Relaxed structures from a DFT study of Zr at the Σ7 (321)[-111] symmetric tilt grain boundary in bcc Mo

They can include metastable forms and reference structures, such as a clean host or a free molecule. Learned potentials proposed many of the starting structures, and made any amorphous part.

A slab (Mo149Zr), relaxed in r2SCAN with the first 20 atoms held:
150
Lattice="7.2764 6.8065 0 -6.3669 6.8065 0 0 0 37.22" pbc="T T F"
Mo 0.014 1.483 17.141
Mo -3.624 8.29 17.141
Mo -0.895 8.29 17.141
Mo 1.833 8.29 17.141
Mo 4.562 8.29 17.141
Mo -2.746 5.765 18.059
Mo -0.018 5.765 18.059
Mo 2.711 5.765 18.059
Mo 5.44 5.765 18.059
Mo 1.801 12.571 18.059
Mo -0.871 1.008 19.441
Mo -4.51 7.814 19.441
Mo -1.781 7.814 19.441
Mo 0.948 7.814 19.441
Mo 3.676 7.814 19.441
Mo -1.858 3.556 19.504
Mo 0.871 3.555 19.504
Mo 3.599 3.556 19.504
Mo -0.039 10.362 19.504
Mo 2.69 10.362 19.504
Mo -2.755 5.792 6.518
Mo -0.008 5.797 6.5
Mo 5.446 5.802 6.509
Mo 2.705 5.893 6.479
Mo 1.824 12.613 6.499
Zr -2.751 10.082 6.88
Mo 0.798 3.37 7.236
Mo 0.071 10.189 7.236
Mo 2.698 10.198 7.246
Mo -1.848 3.381 7.258
Mo -1.789 7.711 8.004
Mo -4.553 7.766 7.988
Mo 0.919 7.778 7.963
Mo 3.647 7.773 7.965
Mo 6.367 7.762 7.967
Mo -3.605 5.33 8.833
Mo -0.865 5.34 8.829
Mo 1.888 5.303 8.785
Mo 4.586 5.326 8.808
Mo 0.945 12.136 8.824
Mo -0.898 9.71 9.623
Mo -2.691 2.902 9.662
Mo 0.036 2.898 9.662
Mo 2.763 2.891 9.654
Mo 1.863 9.706 9.669
Mo -5.437 7.267 10.509
Mo -2.698 7.269 10.518
Mo 0.043 7.266 10.509
Mo 2.76 7.268 10.501
Mo 5.482 7.259 10.501
Mo -1.807 4.835 11.375
Mo 0.921 4.838 11.364
Mo 3.647 4.827 11.363
Mo 0.01 11.633 11.368
Mo 2.737 11.636 11.376
Mo -0.896 2.406 12.204
Mo 1.835 2.406 12.186
Mo -1.805 9.208 12.198
Mo 0.915 9.207 12.194
Mo 3.652 9.205 12.202
Mo -3.632 6.784 13.04
Mo -0.899 6.78 13.043
Mo 1.83 6.776 13.039
Mo 4.555 6.776 13.037
Mo 0.915 13.589 13.035
Mo -2.715 4.349 13.896
Mo 0.019 4.345 13.889
Mo 2.744 4.346 13.888
Mo -0.896 11.154 13.889
Mo 1.833 11.153 13.893
Mo 0.919 1.927 14.712
Mo -2.721 8.735 14.701
Mo 0.011 8.734 14.704
Mo 2.739 8.734 14.705
Mo 5.467 8.735 14.705
Mo -4.548 6.284 15.542
Mo -1.817 6.284 15.542
Mo 0.912 6.284 15.543
Mo 3.64 6.284 15.542
Mo 6.368 6.283 15.543
Mo -0.896 3.864 16.476
Mo 1.832 3.864 16.474
Mo -1.806 10.669 16.473
Mo 0.923 10.671 16.474
Mo 3.653 10.67 16.475
Mo -2.749 5.811 20.866
Mo -0.02 5.811 20.867
Mo 2.709 5.81 20.867
Mo 5.438 5.81 20.866
Mo 1.799 12.617 20.867
Mo 0.005 1.532 21.752
Mo -3.632 8.338 21.752
Mo -0.904 8.338 21.752
Mo 1.825 8.338 21.752
Mo 4.554 8.338 21.752
Mo -3.628 3.907 22.44
Mo -0.899 3.907 22.44
Mo 1.829 3.907 22.44
Mo -1.809 10.714 22.44
Mo 0.92 10.713 22.44
Mo -4.561 6.333 23.366
Mo -1.833 6.333 23.366
Mo 0.896 6.333 23.366
Mo 3.625 6.333 23.366
Mo 6.354 6.333 23.366
Mo -1.83 1.972 24.19
Mo 0.899 1.972 24.19
Mo -2.739 8.778 24.19
Mo -0.01 8.778 24.19
Mo 2.718 8.778 24.19
Mo -2.733 4.387 25.006
Mo -0.004 4.387 25.006
Mo 2.725 4.387 25.006
Mo -0.914 11.193 25.006
Mo 1.815 11.193 25.005
Mo -0.006 0.013 25.859
Mo -3.645 6.819 25.859
Mo -0.916 6.819 25.859
Mo 1.813 6.819 25.859
Mo 4.541 6.819 25.859
Mo -0.895 2.455 26.722
Mo 1.834 2.455 26.722
Mo -1.804 9.261 26.721
Mo 0.925 9.261 26.722
Mo 3.653 9.261 26.722
Mo -4.524 4.88 27.568
Mo -1.795 4.88 27.568
Mo 0.934 4.88 27.568
Mo 3.662 4.88 27.568
Mo 0.024 11.687 27.568
Mo -5.439 7.316 28.402
Mo -2.711 7.316 28.402
Mo 0.018 7.316 28.402
Mo 2.747 7.316 28.402
Mo 5.475 7.316 28.402
Mo -2.734 2.935 29.27
Mo -0.005 2.935 29.27
Mo 2.723 2.935 29.27
Mo -0.915 9.742 29.27
Mo 1.814 9.742 29.27
Mo -3.694 5.36 29.975
Mo -0.966 5.36 29.975
Mo 1.763 5.361 29.975
Mo 4.492 5.36 29.975
Mo 0.854 12.167 29.975
Mo -4.575 7.759 30.719
Mo -1.847 7.759 30.719
Mo 0.882 7.759 30.719
Mo 3.611 7.759 30.719
Mo 6.339 7.759 30.719
